Relaxed surfaces of Pt5TaAl (P4/mmm)

Miller indices refer to the conventional cell with roughly a = 4.0 Å, c = 7.1 Å. A slab's termination, or an adsorbate's site, needn't be the most stable one. Unless it was free, the lattice is the bulk crystal's, which may come from another functional.

A (001) slab (4 Al, 20 Pt and 4 Ta atoms), relaxed in r2SCAN:
28
Lattice="5.6586 0 0 0 5.6586 0 0 0 28.736" pbc="T T F"
Al 0 0 7.684
Pt 1.456 1.456 9.001
Pt 4.203 1.456 9.001
Pt 1.456 4.203 9.001
Pt 4.203 4.203 9.001
Pt 0 0 10.882
Ta 2.829 0 10.869
Ta 0 2.829 10.869
Pt 2.829 2.829 10.926
Pt 1.411 1.411 12.834
Pt 4.248 1.411 12.834
Pt 1.411 4.248 12.834
Pt 4.248 4.248 12.834
Al 0 0 14.379
Al 2.829 2.829 14.357
Pt 1.419 1.419 15.902
Pt 4.24 1.419 15.902
Pt 1.419 4.24 15.902
Pt 4.24 4.24 15.902
Pt 0 0 17.81
Ta 2.829 0 17.867
Ta 0 2.829 17.867
Pt 2.829 2.829 17.854
Pt 1.374 1.374 19.735
Pt 4.285 1.374 19.735
Pt 1.374 4.285 19.735
Pt 4.285 4.285 19.735
Al 2.829 2.829 21.052

A (001) slab (2 Al, 10 Pt and 2 Ta atoms), relaxed in r2SCAN with the first 7 atoms held:
14
Lattice="4.0013 0 0 0 4.0013 0 0 0 27.2015" pbc="T T F"
Pt 0 0 10.909
Ta 2.001 2.001 10.909
Pt 2.001 0 12.833
Pt 0 2.001 12.833
Al 0 0 14.368
Pt 2.001 0 15.902
Pt 0 2.001 15.902
Al 0 0 7.519
Pt 2.001 0 8.96
Pt 0 2.001 8.96
Ta 2.001 2.001 17.844
Pt 0 0 17.856
Pt 2.001 0 19.657
Pt 0 2.001 19.657

A (112) slab (5 Al, 25 Pt and 5 Ta atoms), relaxed in r2SCAN:
35
Lattice="5.6586 0 0 0 8.9375 0 0 0 23.907" pbc="T T F"
Al 2.829 0.853 7.511
Pt 1.391 3.045 7.469
Pt 4.267 3.045 7.469
Pt 0 5.315 7.546
Pt 1.446 7.673 7.709
Pt 4.213 7.673 7.709
Ta 2.829 5.388 7.809
Pt 1.415 1.169 9.602
Pt 4.244 1.169 9.602
Ta 0 3.559 9.684
Al 0 8.041 9.691
Pt 2.829 3.53 9.804
Pt 1.396 5.935 9.959
Pt 4.262 5.935 9.959
Pt 1.406 8.339 11.788
Pt 4.253 8.339 11.788
Pt 0 1.772 11.953
Ta 2.829 1.772 11.953
Al 2.829 6.241 11.953
Pt 1.406 4.143 12.119
Pt 4.253 4.143 12.119
Pt 1.396 6.547 13.948
Pt 4.262 6.547 13.948
Pt 2.829 0.014 14.103
Al 0 4.44 14.216
Ta 0 8.923 14.223
Pt 1.415 2.376 14.305
Pt 4.244 2.376 14.305
Ta 2.829 7.094 16.098
Pt 1.446 4.809 16.198
Pt 4.213 4.809 16.198
Pt 1.391 0.499 16.438
Pt 4.267 0.499 16.438
Al 2.829 2.691 16.396
Pt 0 7.167 16.361

A (113) slab (12 Al, 60 Pt and 12 Ta atoms), relaxed in r2SCAN:
84
Lattice="5.6586 0 0 0 21.9001 0 0 0 25.625" pbc="T T F"
Al 0 2.463 7.638
Pt 1.472 4.42 7.763
Pt 4.187 4.42 7.763
Pt 1.429 15.336 7.844
Pt 4.23 15.336 7.844
Pt 2.829 6.61 8.349
Pt 0 17.506 8.295
Ta 0 6.602 8.602
Ta 2.829 17.519 8.631
Pt 1.444 19.754 8.926
Pt 4.215 19.754 8.926
Pt 1.379 8.85 8.959
Pt 4.28 8.85 8.959
Al 0 10.946 9.126
Al 2.829 21.834 9.097
Pt 1.45 2.024 9.519
Pt 4.208 2.024 9.519
Pt 1.434 13.027 9.55
Pt 4.225 13.027 9.55
Ta 0 15.326 10.044
Ta 2.829 4.411 10.061
Pt 0 4.317 10.158
Pt 2.829 15.252 10.175
Pt 1.429 6.659 10.81
Pt 4.229 6.659 10.81
Pt 1.39 17.607 10.822
Pt 4.269 17.607 10.822
Al 2.829 8.78 10.966
Al 0 19.73 10.958
Pt 1.409 10.824 11.263
Pt 4.25 10.824 11.263
Pt 1.419 21.783 11.273
Pt 4.239 21.783 11.273
Pt 2.829 2.175 11.929
Pt 0 13.096 11.943
Ta 2.829 13.1 11.941
Ta 0 2.166 11.961
Pt 1.418 4.461 12.557
Pt 4.241 4.461 12.557
Pt 1.408 15.405 12.562
Pt 4.25 15.405 12.562
Al 0 6.563 12.816
Al 2.829 17.499 12.809
Pt 1.421 8.657 13.063
Pt 4.238 8.657 13.063
Pt 1.411 19.601 13.068
Pt 4.247 19.601 13.068
Ta 0 10.961 13.684
Pt 2.829 10.966 13.682
Pt 0 21.887 13.696
Ta 2.829 21.895 13.664
Pt 1.41 2.279 14.352
Pt 4.249 2.279 14.352
Pt 1.42 13.238 14.362
Pt 4.238 13.238 14.362
Al 2.829 4.332 14.667
Al 0 15.282 14.659
Pt 1.439 6.455 14.803
Pt 4.219 6.455 14.803
Pt 1.4 17.402 14.815
Pt 4.259 17.402 14.815
Pt 0 8.809 15.45
Pt 2.829 19.745 15.467
Ta 2.829 8.736 15.581
Ta 0 19.651 15.564
Pt 1.379 0.137 16.106
Pt 4.28 0.137 16.106
Pt 1.396 11.035 16.075
Pt 4.263 11.035 16.075
Al 0 2.228 16.528
Al 2.829 13.116 16.499
Pt 1.385 4.308 16.699
Pt 4.273 4.308 16.699
Pt 1.451 15.212 16.666
Pt 4.208 15.212 16.666
Ta 0 6.543 16.994
Ta 2.829 17.46 17.023
Pt 2.829 6.556 17.33
Pt 0 17.452 17.276
Pt 1.401 8.726 17.781
Pt 4.258 8.726 17.781
Pt 1.358 19.642 17.862
Pt 4.301 19.642 17.862
Al 2.829 21.599 17.987

A (111) slab (8 Al, 40 Pt and 8 Ta atoms), relaxed in r2SCAN:
56
Lattice="5.6586 0 0 0 14.9484 0 0 0 25.3751" pbc="T T F"
Al 0 3.013 7.724
Pt 1.414 1.07 8.076
Pt 4.244 1.07 8.076
Pt 1.474 8.761 8.4
Pt 4.184 8.761 8.4
Pt 2.829 13.759 8.686
Pt 0 6.507 8.762
Ta 0 13.905 8.888
Ta 2.829 6.601 9.051
Pt 1.454 11.544 9.212
Pt 4.204 11.544 9.212
Pt 1.439 4.25 9.262
Pt 4.219 4.25 9.262
Al 2.829 2.174 9.845
Al 0 9.711 10.15
Pt 1.438 0.18 10.756
Pt 4.221 0.18 10.756
Pt 1.393 7.713 10.972
Pt 4.265 7.713 10.972
Ta 2.829 12.753 11.194
Ta 0 5.356 11.288
Pt 0 12.773 11.274
Pt 2.829 5.365 11.446
Pt 1.429 3.017 11.848
Pt 4.23 3.017 11.848
Pt 1.419 10.54 12.038
Pt 4.239 10.54 12.038
Al 0 1.044 12.568
Al 2.829 8.549 12.807
Pt 1.41 14.002 13.337
Pt 4.249 14.002 13.337
Pt 1.4 6.576 13.527
Pt 4.258 6.576 13.527
Pt 0 4.228 13.929
Ta 2.829 4.237 14.087
Pt 2.829 11.769 14.101
Ta 0 11.788 14.181
Pt 1.436 1.88 14.403
Pt 4.223 1.88 14.403
Pt 1.392 9.413 14.619
Pt 4.267 9.413 14.619
Al 2.829 14.831 15.225
Al 0 7.419 15.53
Pt 1.39 5.344 16.113
Pt 4.269 5.344 16.113
Pt 1.375 12.998 16.163
Pt 4.283 12.998 16.163
Ta 0 2.992 16.324
Ta 2.829 10.637 16.487
Pt 2.829 3.087 16.613
Pt 0 10.783 16.689
Pt 1.355 0.832 16.975
Pt 4.304 0.832 16.975
Pt 1.415 8.523 17.299
Pt 4.244 8.523 17.299
Al 2.829 6.58 17.651
